Relaxed structures: C2/m CoGe(001) on P-4m2 InGaSb2(112) [zincblende (110)]

5 cells of CoGe(001) on 2 of InGaSb2(112), with [1-10] along [1-10]; the film is strained by +4.2% and +1.1% in the plane and −1.3% along its normal. The learned potential PET-MAD placed the film on the substrate, for up to three pairs of terminations. DFT then relaxed up to 6 Å on each side of the interface, with the rest of the substrate held and the rest of the film rigid, and the same atoms of each slab alone.

The interface (60 Co, 20 Ga, 60 Ge, 20 In and 40 Sb atoms), relaxed in r2SCAN+rVV10:
200
Lattice="6.2857 0 0 0 17.9242 0 0 0 48" pbc="T T F"
Sb 1.496 8.559 6.508
Sb 1.496 17.521 6.508
Sb 1.278 4.318 6.658
Sb 1.278 13.28 6.658
In 2.678 1.993 7.35
Ga 2.702 6.405 7.414
In 2.678 10.956 7.35
Ga 2.702 15.367 7.414
Ga 0.04 4.2 9.032
Sb 4.767 6.367 9.037
In 0.081 8.692 8.983
Ga 0.04 13.162 9.032
Sb 4.767 15.329 9.037
In 0.081 17.654 8.983
Sb 4.758 2.045 9.193
Sb 4.758 11.007 9.193
Sb 1.571 4.149 11.245
Sb 1.571 13.111 11.245
Ga 3.143 1.987 11.323
In 3.143 6.468 11.323
Ga 3.143 10.949 11.323
In 3.143 15.43 11.323
Sb 1.571 8.787 11.4
Sb 1.571 17.749 11.4
Sb 4.714 1.944 13.485
Sb 4.714 10.906 13.485
In 0 4.263 13.563
Sb 4.714 6.583 13.64
Ga 0 8.745 13.563
In 0 13.226 13.563
Sb 4.714 15.545 13.64
Ga 0 17.707 13.563
Sb 1.571 8.702 15.726
Sb 1.571 17.664 15.726
In 3.143 2.059 15.803
Ga 3.143 6.54 15.803
In 3.143 11.021 15.803
Ga 3.143 15.502 15.803
Sb 1.571 4.378 15.881
Sb 1.571 13.341 15.881
Ga 0 4.336 18.043
Sb 4.714 6.498 17.966
In 0 8.817 18.043
Ga 0 13.298 18.043
Sb 4.714 15.46 17.966
In 0 17.779 18.043
Sb 4.714 2.174 18.121
Sb 4.714 11.136 18.121
Sb 1.571 4.294 20.206
Sb 1.571 13.256 20.206
Ga 3.143 2.132 20.284
In 3.143 6.613 20.284
Ga 3.143 11.094 20.284
In 3.143 15.575 20.284
Sb 1.571 8.932 20.361
Sb 1.571 17.894 20.361
Ga 6.08 0.103 22.404
Sb 4.748 11.001 22.367
In 6.255 4.108 22.538
Ga 0.032 8.811 22.504
In 6.218 13.369 22.51
Sb 4.885 6.605 22.562
Sb 4.685 15.7 22.572
Sb 4.322 2.05 22.677
In 2.879 11.291 24.398
Sb 1.468 0.014 24.501
Ga 2.846 15.662 24.492
Sb 1.956 4.18 24.601
Ga 3.245 6.485 24.635
Sb 1.73 8.734 24.565
Sb 1.226 13.49 25.049
In 2.549 1.799 26.552
Sb 4.506 12.062 26.588
In 0.175 8.83 26.84
Sb 4.075 15.916 26.788
Ga 1.087 5.144 26.906
Sb 4.5 5.888 27.141
In 0.484 16.908 27.085
Sb 5.345 2.803 27.279
Ga 0.609 12.847 27.781
Co 2.747 17.522 28.243
Co 1.285 3.239 28.339
Co 0.187 6.763 28.324
Co 5.4 10.588 28.287
Co 4.166 13.868 28.255
Ge 4.793 0.267 29.243
Ge 3.385 3.952 29.205
Ge 2.256 7.546 29.196
Ge 1.205 10.794 29.288
Ge 6.027 14.77 29.311
Ge 5.169 8.453 29.44
Ge 2.673 15.499 29.412
Ge 1.406 1.194 29.474
Ge 3.852 11.909 29.583
Ge 0.08 4.789 29.693
Co 4.37 6.197 29.72
Co 5.598 2.545 29.841
Co 1.909 13.312 29.794
Co 0.655 16.909 29.788
Co 3.216 9.69 29.891
Co 1.627 3.248 30.705
Co 0.381 6.925 30.668
Co 5.498 10.462 30.693
Co 4.164 14.051 30.674
Co 2.929 17.61 30.656
Co 3.945 4.076 31.503
Co 2.711 7.595 31.542
Co 5.237 0.436 31.552
Co 1.503 11.218 31.571
Co 0.208 14.809 31.572
Ge 3.25 1.805 31.664
Ge 1.93 5.386 31.709
Ge 0.731 8.98 31.733
Ge 5.765 12.572 31.685
Ge 4.454 16.136 31.72
Ge 4.819 6.335 32.135
Ge 1.085 17.065 32.139
Ge 6.091 2.696 32.181
Ge 3.636 9.873 32.173
Ge 2.334 13.49 32.154
Co 2.048 3.409 33.047
Co 0.766 7.001 33.045
Co 4.542 14.163 33.047
Co 3.276 17.766 33.04
Co 5.819 10.599 33.055
Ge 5.526 0.536 33.901
Ge 4.269 4.121 33.901
Ge 3.011 7.706 33.901
Ge 1.754 11.291 33.901
Ge 0.497 14.876 33.901
Ge 2.122 1.451 34.377
Ge 0.865 5.036 34.377
Ge 5.894 8.621 34.377
Ge 4.636 12.205 34.377
Ge 3.379 15.79 34.377
Co 0.107 2.792 34.586
Co 5.136 6.377 34.586
Co 3.878 9.962 34.586
Co 2.621 13.546 34.586
Co 1.364 17.131 34.586
Co 2.432 3.541 35.412
Co 1.175 7.126 35.412
Co 6.203 10.711 35.412
Co 4.946 14.296 35.412
Co 3.689 17.881 35.412
Co 6.011 0.7 36.233
Co 4.754 4.285 36.233
Co 3.497 7.87 36.233
Co 2.239 11.455 36.233
Co 0.982 15.04 36.233
Ge 4.003 2.049 36.448
Ge 2.745 5.634 36.448
Ge 1.488 9.219 36.448
Ge 0.231 12.803 36.448
Ge 5.26 16.388 36.448
Ge 0.607 2.966 36.871
Ge 5.636 6.551 36.871
Ge 4.379 10.136 36.871
Ge 3.122 13.72 36.871
Ge 1.865 17.305 36.871
Co 4.125 0.093 37.822
Co 2.868 3.678 37.822
Co 1.611 7.263 37.822
Co 0.353 10.848 37.822
Co 5.382 14.433 37.822
Ge 0.046 0.782 38.573
Ge 5.075 4.367 38.573
Ge 3.818 7.952 38.573
Ge 2.56 11.537 38.573
Ge 1.303 15.122 38.573
Ge 2.882 1.691 39.196
Co 0.891 3.049 39.204
Ge 1.625 5.275 39.196
Co 5.92 6.634 39.204
Ge 0.368 8.86 39.196
Co 4.662 10.219 39.204
Ge 5.397 12.445 39.196
Co 3.405 13.803 39.204
Ge 4.139 16.03 39.196
Co 2.148 17.388 39.204
Co 4.481 0.205 40.302
Co 3.224 3.79 40.302
Co 1.967 7.375 40.302
Co 0.709 10.959 40.302
Co 5.738 14.544 40.302
Co 0.695 1.002 40.784
Co 5.723 4.587 40.784
Co 4.466 8.172 40.784
Co 3.209 11.757 40.784
Co 1.952 15.341 40.784
Ge 5.052 2.374 40.943
Ge 3.795 5.959 40.943
Ge 2.538 9.544 40.943
Ge 1.281 13.129 40.943
Ge 0.024 16.714 40.943
Ge 1.299 3.228 41.532
Ge 0.042 6.813 41.532
Ge 5.071 10.398 41.532
Ge 3.813 13.983 41.532
Ge 2.556 17.568 41.532

The strained slab of C2/m CoGe(001) alone (60 Co and 60 Ge atoms), relaxed in r2SCAN+rVV10:
120
Lattice="6.2857 0 0 0 17.9242 0 0 0 26.88" pbc="T T F"
Co 1.549 3.279 6.885
Co 0.293 6.863 6.885
Co 5.319 10.45 6.885
Co 4.064 14.032 6.885
Co 2.806 17.619 6.886
Ge 4.892 0.311 7.662
Ge 3.631 3.905 7.662
Ge 2.378 7.481 7.662
Ge 1.118 11.072 7.662
Ge 6.147 14.657 7.662
Ge 1.223 1.168 7.76
Ge 6.253 4.751 7.759
Ge 4.997 8.338 7.758
Ge 3.736 11.921 7.761
Ge 2.483 15.507 7.757
Co 5.628 2.56 8.407
Co 4.375 6.146 8.405
Co 3.115 9.729 8.407
Co 1.858 13.316 8.406
Co 0.604 16.899 8.405
Co 1.636 3.282 9.12
Co 0.381 6.867 9.12
Co 5.408 10.452 9.12
Co 4.151 14.037 9.12
Co 2.895 17.622 9.12
Co 5.215 0.446 10.004
Co 3.955 4.033 10.004
Co 2.7 7.616 10.004
Co 1.442 11.202 10.004
Co 0.184 14.787 10.004
Ge 3.212 1.8 10.132
Ge 1.953 5.384 10.135
Ge 0.698 8.969 10.133
Ge 5.726 12.554 10.134
Ge 4.467 16.138 10.135
Ge 6.117 2.721 10.663
Ge 4.859 6.306 10.662
Ge 3.603 9.89 10.663
Ge 2.345 13.476 10.663
Ge 1.088 17.061 10.662
Co 2.027 3.414 11.515
Co 0.769 7 11.515
Co 5.798 10.584 11.515
Co 4.541 14.169 11.515
Co 3.284 17.754 11.515
Ge 5.52 0.532 12.373
Ge 4.262 4.116 12.373
Ge 3.005 7.701 12.373
Ge 1.748 11.286 12.373
Ge 0.491 14.871 12.373
Ge 2.116 1.446 12.849
Ge 0.859 5.031 12.849
Ge 5.887 8.616 12.849
Ge 4.63 12.201 12.849
Ge 3.373 15.786 12.849
Co 0.101 2.787 13.058
Co 5.129 6.372 13.058
Co 3.872 9.957 13.058
Co 2.615 13.542 13.058
Co 1.358 17.127 13.058
Co 2.426 3.537 13.884
Co 1.168 7.121 13.884
Co 6.197 10.706 13.884
Co 4.94 14.291 13.884
Co 3.683 17.876 13.884
Co 6.005 0.696 14.706
Co 4.748 4.28 14.706
Co 3.49 7.865 14.706
Co 2.233 11.45 14.706
Co 0.976 15.035 14.706
Ge 3.996 2.044 14.92
Ge 2.739 5.629 14.92
Ge 1.482 9.214 14.92
Ge 0.225 12.799 14.92
Ge 5.254 16.384 14.92
Ge 0.601 2.961 15.343
Ge 5.63 6.546 15.343
Ge 4.372 10.131 15.343
Ge 3.115 13.716 15.343
Ge 1.858 17.3 15.343
Co 4.119 0.089 16.294
Co 2.862 3.673 16.294
Co 1.604 7.258 16.294
Co 0.347 10.843 16.294
Co 5.376 14.428 16.294
Ge 0.04 0.778 17.046
Ge 5.068 4.363 17.046
Ge 3.811 7.947 17.046
Ge 2.554 11.532 17.046
Ge 1.297 15.117 17.046
Ge 2.876 1.686 17.668
Co 0.885 3.044 17.676
Ge 1.619 5.271 17.668
Co 5.913 6.629 17.676
Ge 0.362 8.856 17.668
Co 4.656 10.214 17.676
Ge 5.39 12.44 17.668
Co 3.399 13.799 17.676
Ge 4.133 16.025 17.668
Co 2.142 17.384 17.676
Co 4.475 0.2 18.774
Co 3.217 3.785 18.774
Co 1.96 7.37 18.774
Co 0.703 10.955 18.774
Co 5.732 14.54 18.774
Co 0.688 0.997 19.256
Co 5.717 4.582 19.256
Co 4.46 8.167 19.256
Co 3.203 11.752 19.256
Co 1.946 15.337 19.256
Ge 5.046 2.37 19.415
Ge 3.789 5.954 19.415
Ge 2.532 9.539 19.415
Ge 1.275 13.124 19.415
Ge 0.017 16.709 19.415
Ge 1.293 3.224 20.004
Ge 0.036 6.808 20.004
Ge 5.064 10.393 20.004
Ge 3.807 13.978 20.004
Ge 2.55 17.563 20.004

The interface (60 Co, 20 Ga, 60 Ge, 20 In and 40 Sb atoms), relaxed in r2SCAN+rVV10:
200
Lattice="6.2857 0 0 0 17.9242 0 0 0 50.4" pbc="T T F"
Sb 1.496 8.559 7.606
Sb 1.496 17.521 7.606
Sb 1.278 4.318 7.757
Sb 1.278 13.28 7.757
In 2.678 1.993 8.449
In 2.678 10.956 8.449
Ga 2.702 6.405 8.513
Ga 2.702 15.367 8.513
Ga 0.04 4.2 10.13
Sb 4.767 6.367 10.136
In 0.081 8.692 10.082
Ga 0.04 13.162 10.13
Sb 4.767 15.329 10.136
In 0.081 17.654 10.082
Sb 4.758 2.045 10.292
Sb 4.758 11.007 10.292
Sb 1.571 4.149 12.344
Sb 1.571 13.111 12.344
Ga 3.143 1.987 12.421
In 3.143 6.468 12.421
Ga 3.143 10.949 12.421
In 3.143 15.43 12.421
Sb 1.571 8.787 12.499
Sb 1.571 17.749 12.499
Sb 4.714 1.944 14.584
Sb 4.714 10.906 14.584
In 0 4.263 14.662
Sb 4.714 6.583 14.739
Ga 0 8.745 14.662
In 0 13.226 14.662
Sb 4.714 15.545 14.739
Ga 0 17.707 14.662
Sb 1.571 8.702 16.824
Sb 1.571 17.664 16.824
In 3.143 2.059 16.902
Ga 3.143 6.54 16.902
In 3.143 11.021 16.902
Ga 3.143 15.502 16.902
Sb 1.571 4.378 16.979
Sb 1.571 13.341 16.979
Ga 0 4.336 19.142
Sb 4.714 6.498 19.065
In 0 8.817 19.142
Ga 0 13.298 19.142
Sb 4.714 15.46 19.065
In 0 17.779 19.142
Sb 4.714 2.174 19.22
Sb 4.714 11.136 19.22
Sb 1.571 4.294 21.305
Sb 1.571 13.256 21.305
Ga 3.143 2.132 21.382
In 3.143 6.613 21.382
Ga 3.143 11.094 21.382
In 3.143 15.575 21.382
Sb 1.571 8.932 21.46
Sb 1.571 17.894 21.46
Sb 4.573 2.094 23.623
In 0 4.306 23.623
Ga 6.251 8.909 23.575
Sb 4.693 11.074 23.559
Sb 4.796 15.621 23.603
Ga 6.176 17.895 23.57
Sb 4.807 6.683 23.665
In 0.089 13.309 23.684
Sb 1.687 8.815 25.579
Ga 3.098 15.665 25.602
Ga 3.158 6.609 25.719
Sb 1.53 17.783 25.695
In 3.098 11.239 25.882
Sb 1.594 4.517 25.957
In 3.137 2.133 26.121
Sb 1.495 13.546 26.116
Sb 5.359 1.889 27.829
Sb 4.535 15.821 27.842
In 0.323 8.894 27.963
Ga 0.332 5.41 28.055
Sb 4.887 11.051 28.085
Sb 4.382 6.901 28.177
In 1.204 16.895 28.332
Ga 0.283 13.175 28.616
Ge 1.489 6.97 29.607
Ge 2.592 10.754 29.595
Ge 3.979 13.939 29.587
Ge 0.249 3.438 29.684
Ge 5.193 17.881 29.653
Co 3.211 16.565 30
Ge 2.641 0.812 30.343
Ge 3.733 4.277 30.279
Co 5.582 5.625 30.253
Co 1.98 12.886 30.269
Co 4.542 2.172 30.405
Co 1.075 9.187 30.457
Ge 1.49 15.08 30.59
Ge 5.318 7.969 30.693
Co 3.362 6.531 30.84
Co 4.581 10.204 30.784
Ge 0.256 11.404 30.779
Co 0.805 17.288 30.919
Co 2.035 2.898 30.985
Co 5.878 13.679 30.977
Co 0.944 7.122 31.939
Co 3.504 14.492 31.875
Co 4.719 0.011 31.953
Co 6.071 3.699 31.976
Ge 2.984 8.628 31.981
Co 2.281 10.901 32.003
Ge 0.438 1.427 32.075
Ge 1.824 4.991 32.12
Ge 4.26 12.217 32.112
Ge 5.539 15.762 32.088
Ge 3.916 2.324 32.634
Ge 5.218 5.847 32.641
Ge 2.692 16.734 32.563
Ge 0.249 9.454 32.711
Ge 1.47 13.14 32.655
Co 3.037 6.642 33.338
Co 4.295 10.155 33.338
Co 1.73 3.012 33.417
Co 5.487 13.798 33.413
Co 0.492 17.37 33.39
Ge 4.537 0.135 34.333
Ge 5.788 3.713 34.341
Ge 0.766 7.276 34.341
Ge 3.296 14.534 34.319
Ge 2.041 10.91 34.357
Ge 1.64 1.067 34.766
Ge 2.897 4.652 34.766
Ge 4.154 8.237 34.766
Ge 5.411 11.822 34.766
Ge 0.383 15.406 34.766
Co 3.655 2.408 34.975
Co 4.912 5.993 34.975
Co 6.169 9.578 34.975
Co 1.141 13.162 34.975
Co 2.398 16.747 34.975
Co 1.33 3.157 35.801
Co 2.587 6.742 35.801
Co 3.844 10.327 35.801
Co 5.102 13.912 35.801
Co 0.073 17.497 35.801
Co 4.037 0.316 36.623
Co 5.294 3.901 36.623
Co 0.265 7.486 36.623
Co 1.522 11.071 36.623
Co 2.78 14.656 36.623
Ge 6.045 1.665 36.837
Ge 1.016 5.25 36.837
Ge 2.274 8.835 36.837
Ge 3.531 12.419 36.837
Ge 4.788 16.004 36.837
Ge 3.165 2.576 37.307
Ge 4.422 6.161 37.307
Ge 5.679 9.746 37.307
Ge 0.651 13.331 37.307
Ge 1.908 16.916 37.307
Co 0.918 3.283 38.171
Co 2.175 6.868 38.171
Co 3.432 10.453 38.171
Co 4.689 14.038 38.171
Co 5.946 17.623 38.171
Ge 3.734 0.397 39.023
Ge 4.991 3.982 39.023
Ge 6.248 7.566 39.023
Ge 1.22 11.151 39.023
Ge 2.477 14.736 39.023
Ge 0.825 1.321 39.543
Ge 2.082 4.906 39.543
Ge 3.339 8.491 39.543
Ge 4.596 12.076 39.543
Ge 5.854 15.661 39.543
Co 2.848 2.674 39.66
Co 4.105 6.259 39.66
Co 5.362 9.844 39.66
Co 0.334 13.429 39.66
Co 1.591 17.014 39.66
Co 0.513 3.42 40.568
Co 1.77 7.005 40.568
Co 3.027 10.59 40.568
Co 4.284 14.174 40.568
Co 5.541 17.759 40.568
Co 3.216 0.565 41.284
Co 4.473 4.149 41.284
Co 5.73 7.734 41.284
Co 0.702 11.319 41.284
Co 1.959 14.904 41.284
Ge 5.156 1.944 41.856
Ge 0.128 5.529 41.856
Ge 1.385 9.113 41.856
Ge 2.642 12.698 41.856
Ge 3.899 16.283 41.856
Ge 2.484 2.797 41.996
Ge 3.741 6.381 41.996
Ge 4.998 9.966 41.996
Ge 6.255 13.551 41.996
Ge 1.227 17.136 41.996
Co 0.406 3.438 42.805
Co 1.663 7.023 42.805
Co 2.92 10.608 42.805
Co 4.177 14.193 42.805
Co 5.434 17.778 42.805

The strained slab of C2/m CoGe(001) alone (60 Co and 60 Ge atoms), relaxed in r2SCAN+rVV10:
120
Lattice="6.2857 0 0 0 17.9242 0 0 0 26.88" pbc="T T F"
Ge 0.118 3.499 6.857
Ge 1.379 7.086 6.856
Ge 2.64 10.679 6.857
Ge 3.89 14.257 6.858
Ge 5.147 17.843 6.857
Ge 2.655 0.75 7.445
Ge 3.915 4.336 7.447
Ge 0.145 11.503 7.447
Ge 1.398 15.092 7.443
Ge 5.18 7.919 7.454
Co 4.561 2.129 7.67
Co 5.827 5.711 7.673
Co 0.805 9.299 7.675
Co 2.048 12.888 7.67
Co 3.308 16.469 7.672
Co 2.077 2.919 8.1
Co 3.337 6.505 8.101
Co 4.597 10.089 8.101
Co 5.85 13.674 8.1
Co 0.82 17.26 8.1
Co 4.797 0.081 9.203
Ge 0.493 1.437 9.223
Co 6.051 3.661 9.204
Ge 1.746 5.023 9.218
Co 1.022 7.248 9.204
Ge 3.002 8.61 9.216
Co 2.284 10.839 9.204
Ge 4.267 12.192 9.223
Co 3.539 14.417 9.203
Ge 5.519 15.777 9.22
Ge 3.942 2.346 9.861
Ge 5.197 5.93 9.861
Ge 0.169 9.515 9.862
Ge 1.428 13.102 9.861
Ge 2.683 16.684 9.861
Co 1.746 3.035 10.576
Co 3.002 6.619 10.575
Co 4.259 10.201 10.576
Co 5.518 13.789 10.576
Co 0.488 17.372 10.576
Ge 4.523 0.151 11.544
Ge 5.781 3.737 11.545
Ge 0.752 7.321 11.545
Ge 2.009 10.906 11.544
Ge 3.267 14.491 11.544
Ge 1.62 1.078 11.965
Ge 2.877 4.663 11.965
Ge 4.135 8.248 11.965
Ge 5.392 11.832 11.965
Ge 0.363 15.417 11.965
Co 3.635 2.419 12.174
Co 4.893 6.004 12.174
Co 6.15 9.588 12.174
Co 1.121 13.173 12.174
Co 2.378 16.758 12.174
Co 1.311 3.168 13
Co 2.568 6.753 13
Co 3.825 10.338 13
Co 5.082 13.923 13
Co 0.053 17.508 13
Co 4.017 0.327 13.821
Co 5.274 3.912 13.821
Co 0.246 7.497 13.821
Co 1.503 11.082 13.821
Co 2.76 14.666 13.821
Ge 6.025 1.676 14.036
Ge 0.997 5.261 14.036
Ge 2.254 8.845 14.036
Ge 3.511 12.43 14.036
Ge 4.768 16.015 14.036
Ge 3.146 2.587 14.506
Ge 4.403 6.172 14.506
Ge 5.66 9.757 14.506
Ge 0.631 13.341 14.506
Ge 1.889 16.926 14.506
Co 0.898 3.294 15.37
Co 2.155 6.879 15.37
Co 3.413 10.464 15.37
Co 4.67 14.049 15.37
Co 5.927 17.634 15.37
Ge 3.715 0.407 16.222
Ge 4.972 3.992 16.222
Ge 6.229 7.577 16.222
Ge 1.2 11.162 16.222
Ge 2.457 14.747 16.222
Ge 0.806 1.332 16.742
Ge 2.063 4.917 16.742
Ge 3.32 8.502 16.742
Ge 4.577 12.087 16.742
Ge 5.834 15.671 16.742
Co 2.829 2.685 16.859
Co 4.086 6.27 16.859
Co 5.343 9.855 16.859
Co 0.314 13.44 16.859
Co 1.571 17.024 16.859
Co 0.493 3.431 17.767
Co 1.75 7.016 17.767
Co 3.008 10.6 17.767
Co 4.265 14.185 17.767
Co 5.522 17.77 17.767
Co 3.196 0.575 18.483
Co 4.453 4.16 18.483
Co 5.71 7.745 18.483
Co 0.682 11.33 18.483
Co 1.939 14.915 18.483
Ge 5.136 1.955 19.055
Ge 0.108 5.539 19.055
Ge 1.365 9.124 19.055
Ge 2.622 12.709 19.055
Ge 3.879 16.294 19.055
Ge 2.464 2.808 19.195
Ge 3.721 6.392 19.195
Ge 4.979 9.977 19.195
Ge 6.236 13.562 19.195
Ge 1.207 17.147 19.195
Co 0.386 3.449 20.004
Co 1.643 7.034 20.004
Co 2.9 10.619 20.004
Co 4.157 14.204 20.004
Co 5.415 17.788 20.004

The interface (60 Co, 20 Ga, 60 Ge, 20 In and 40 Sb atoms), relaxed in r2SCAN+rVV10:
200
Lattice="6.2857 0 0 0 17.9242 0 0 0 50.4" pbc="T T F"
Sb 1.496 8.559 7.354
Sb 1.496 17.521 7.354
Sb 1.278 4.318 7.504
Sb 1.278 13.28 7.504
In 2.678 1.993 8.196
In 2.678 10.956 8.196
Ga 2.702 6.405 8.26
Ga 2.702 15.367 8.26
In 0.081 8.692 9.829
In 0.081 17.654 9.829
Ga 0.04 4.2 9.878
Sb 4.767 6.367 9.883
Ga 0.04 13.162 9.878
Sb 4.767 15.329 9.883
Sb 4.758 2.045 10.039
Sb 4.758 11.007 10.039
Sb 1.571 4.149 12.091
Sb 1.571 13.111 12.091
Ga 3.143 1.987 12.169
In 3.143 6.468 12.169
Sb 1.571 8.787 12.246
Ga 3.143 10.949 12.169
In 3.143 15.43 12.169
Sb 1.571 17.749 12.246
Sb 4.714 1.944 14.331
Sb 4.714 10.906 14.331
In 0 4.263 14.409
Ga 0 8.745 14.409
In 0 13.226 14.409
Ga 0 17.707 14.409
Sb 4.714 6.583 14.486
Sb 4.714 15.545 14.486
In 3.143 2.059 16.649
Ga 3.143 6.54 16.649
Sb 1.571 8.702 16.572
In 3.143 11.021 16.649
Ga 3.143 15.502 16.649
Sb 1.571 17.664 16.572
Sb 1.571 4.378 16.727
Sb 1.571 13.341 16.727
Sb 4.714 6.498 18.812
Sb 4.714 15.46 18.812
Ga 0 4.336 18.889
In 0 8.817 18.889
Ga 0 13.298 18.889
In 0 17.779 18.889
Sb 4.714 2.174 18.967
Sb 4.714 11.136 18.967
Ga 3.143 2.132 21.13
Sb 1.571 4.294 21.052
In 3.143 6.613 21.13
Ga 3.143 11.094 21.13
Sb 1.571 13.256 21.052
In 3.143 15.575 21.13
Sb 1.571 8.932 21.207
Sb 1.571 17.894 21.207
Sb 4.664 2.052 23.297
In 6.258 4.34 23.332
Sb 4.757 11.014 23.262
Ga 6.256 17.883 23.295
Sb 4.774 6.712 23.414
Ga 0.053 8.863 23.396
In 6.258 13.378 23.371
Sb 4.723 15.732 23.483
Sb 1.698 4.403 25.508
Ga 3.204 6.565 25.543
Sb 1.792 13.541 25.524
Sb 1.428 17.834 25.491
Sb 1.643 8.743 25.573
In 3.163 11.074 25.55
Ga 3.15 15.813 25.649
In 3.236 2.086 25.729
Sb 5.072 11.37 27.598
Sb 4.782 6.364 27.666
Ga 0.405 4.556 27.778
In 0.013 8.73 27.851
Ga 0.785 13.178 27.879
In 6.262 17.826 27.94
Sb 4.826 2.454 28.073
Sb 3.704 16.288 28.255
Ge 1.942 4.915 29.769
Co 1.794 17.005 29.839
Ge 5.951 15.667 29.93
Co 3.143 2.766 29.976
Co 4.028 6.219 30.042
Co 5.478 9.888 29.971
Ge 1.139 1.341 30.086
Ge 4.566 12.082 30.093
Co 0.433 13.456 30.079
Ge 3.499 8.485 30.17
Ge 1.209 11.185 30.518
Ge 2.448 14.651 30.539
Ge 3.804 0.477 30.557
Ge 5.043 4.1 30.61
Ge 6.159 7.573 30.588
Co 2.065 6.872 31.22
Co 5.988 17.656 31.241
Co 0.942 3.322 31.254
Co 3.33 10.498 31.263
Co 4.672 14.069 31.261
Ge 1.946 16.927 32.222
Ge 3.231 2.636 32.29
Ge 4.438 6.17 32.325
Ge 5.706 9.774 32.273
Ge 0.676 13.324 32.35
Ge 6.1 1.683 32.649
Ge 1.037 5.266 32.643
Ge 4.826 16.037 32.623
Ge 2.238 8.85 32.666
Ge 3.515 12.448 32.704
Co 4.112 0.331 32.936
Co 2.825 14.688 32.935
Co 5.363 3.904 32.953
Co 0.277 7.49 32.961
Co 1.541 11.079 32.961
Co 1.38 3.177 33.693
Co 2.589 6.756 33.677
Co 3.862 10.33 33.684
Co 5.114 13.937 33.696
Co 0.118 17.505 33.685
Co 2.412 16.777 34.548
Co 3.671 2.432 34.576
Co 4.901 6.007 34.588
Co 6.166 9.607 34.572
Co 1.151 13.193 34.593
Ge 1.66 1.079 34.745
Ge 4.167 8.243 34.738
Ge 5.418 11.833 34.749
Ge 0.399 15.421 34.749
Ge 2.905 4.665 34.761
Ge 4.537 0.169 35.235
Ge 5.795 3.754 35.235
Ge 0.766 7.339 35.235
Ge 2.023 10.924 35.235
Ge 3.28 14.508 35.235
Co 1.74 3.044 36.092
Co 2.997 6.629 36.092
Co 4.254 10.214 36.092
Co 5.511 13.799 36.092
Co 0.482 17.384 36.092
Ge 3.972 2.342 36.947
Ge 5.229 5.927 36.947
Ge 0.201 9.512 36.947
Ge 1.458 13.097 36.947
Ge 2.715 16.681 36.947
Ge 0.569 1.427 37.423
Ge 1.826 5.012 37.423
Ge 3.083 8.597 37.423
Ge 4.34 12.182 37.423
Ge 5.597 15.767 37.423
Co 4.839 0.086 37.632
Co 6.096 3.671 37.632
Co 1.068 7.256 37.632
Co 2.325 10.841 37.632
Co 3.582 14.426 37.632
Co 2.128 2.919 38.468
Co 3.386 6.504 38.468
Co 4.643 10.088 38.468
Co 5.9 13.673 38.468
Co 0.871 17.258 38.468
Co 4.454 2.187 39.267
Co 5.711 5.771 39.267
Co 0.682 9.356 39.267
Co 1.939 12.941 39.267
Co 3.197 16.526 39.267
Ge 2.437 0.825 39.536
Ge 3.695 4.41 39.536
Ge 4.952 7.995 39.536
Ge 6.209 11.58 39.536
Ge 1.18 15.165 39.536
Ge 0.291 3.513 39.925
Ge 1.548 7.098 39.925
Ge 2.805 10.683 39.925
Ge 4.062 14.267 39.925
Ge 5.319 17.852 39.925
Co 2.558 2.78 40.855
Co 3.815 6.365 40.855
Co 5.072 9.949 40.855
Co 0.044 13.534 40.855
Co 1.301 17.119 40.855
Ge 4.874 2.087 41.687
Ge 6.131 5.672 41.687
Ge 1.103 9.256 41.687
Ge 2.36 12.841 41.687
Ge 3.617 16.426 41.687
Co 0.603 3.411 42.183
Co 1.86 6.995 42.183
Co 3.118 10.58 42.183
Co 4.375 14.165 42.183
Co 5.632 17.75 42.183
Ge 1.4 1.149 42.377
Ge 2.657 4.734 42.377
Ge 3.914 8.319 42.377
Ge 5.171 11.904 42.377
Ge 0.142 15.489 42.377
Co 3.089 2.578 43.074
Co 4.346 6.162 43.074
Co 5.603 9.747 43.074
Co 0.575 13.332 43.074
Co 1.832 16.917 43.074
